Relaxed crystal structures

CuCr2O7 (P21), relaxed in r2SCAN+U+rVV10:
{"group": "P2_1", "cell": {"a": 4.903, "b": 8.044, "c": 7.688, "beta": 108.93}, "sites": [["Cu", "2a", 0.2233, 0.25, 0.2335], ["Cr", "2a", 0.8128, 0.4758, 0.3997], ["Cr", "2a", 0.5833, 0.0828, 0.9972], ["O", "2a", 0.3618, 0.0743, 0.1166], ["O", "2a", 0.8203, 0.2288, 0.0688], ["O", "2a", 0.1128, 0.0628, 0.4044], ["O", "2a", 0.1105, 0.4316, 0.3565], ["O", "2a", 0.2623, 0.4081, 0.9935], ["O", "2a", 0.6213, 0.3096, 0.3873], ["O", "2a", 0.609, 0.6159, 0.2362]]}

CuReO4 (I41/a), relaxed in r2SCAN+U+rVV10:
{"group": "I4_1/a", "origin": 2, "cell": {"a": 4.63, "c": 14.446}, "sites": [["Re", "4a", 0, 0.25, 0.125], ["Cu", "4b", 0, 0.25, 0.625], ["O", "16f", 0.2059, 0.0107, 0.1905]]}

CuReO4 (P2/c), relaxed in r2SCAN+U+rVV10:
{"group": "P2/c", "cell": {"a": 4.7, "b": 5.815, "c": 4.821, "beta": 91.36}, "sites": [["Cu", "2e", 0, 0.1832, 0.25], ["Re", "2f", 0.5, 0.6816, 0.25], ["O", "4g", 0.2512, 0.132, 0.5958], ["O", "4g", 0.285, 0.3982, 0.0538]]}

CuReO4 (Pbcn), relaxed in r2SCAN+U+rVV10:
{"group": "Pbcn", "cell": {"a": 4.696, "b": 12.582, "c": 4.703}, "sites": [["Cu", "4c", 0, 0.8544, 0.25], ["Re", "4c", 0, 0.5877, 0.25], ["O", "8d", 0.2647, 0.8257, 0.5803], ["O", "8d", 0.2794, 0.9546, 0.0517]]}

CuReO4 (P21/c), relaxed in r2SCAN+U+rVV10:
{"group": "P2_1/n", "cell": {"a": 4.701, "b": 4.704, "c": 12.577, "beta": 92.88}, "sites": [["Cu", "4e", 0.9767, 0.2519, 0.8536], ["Re", "4e", 0.5114, 0.2507, 0.0877], ["O", "4e", 0.2432, 0.5782, 0.8261], ["O", "4e", 0.7154, 0.9146, 0.8252], ["O", "4e", 0.2741, 0.052, 0.9536], ["O", "4e", 0.7144, 0.4471, 0.9552]]}

CuTcO4 (Pbcn), relaxed in r2SCAN+U+rVV10:
{"group": "Pbcn", "cell": {"a": 4.627, "b": 12.543, "c": 4.654}, "sites": [["Cu", "4c", 0, 0.1465, 0.25], ["Tc", "4c", 0, 0.41, 0.25], ["O", "8d", 0.2262, 0.454, 0.5454], ["O", "8d", 0.2336, 0.323, 0.0731]]}

CuReO4 (P21/c), relaxed in r2SCAN+U:
{"group": "P2_1/n", "cell": {"a": 4.757, "b": 4.71, "c": 12.799, "beta": 92.53}, "sites": [["Cu", "4e", 0.9807, 0.2512, 0.8583], ["Re", "4e", 0.5103, 0.2505, 0.0871], ["O", "4e", 0.2476, 0.5775, 0.8291], ["O", "4e", 0.7144, 0.9174, 0.8282], ["O", "4e", 0.2771, 0.0504, 0.9544], ["O", "4e", 0.7126, 0.4489, 0.9554]]}
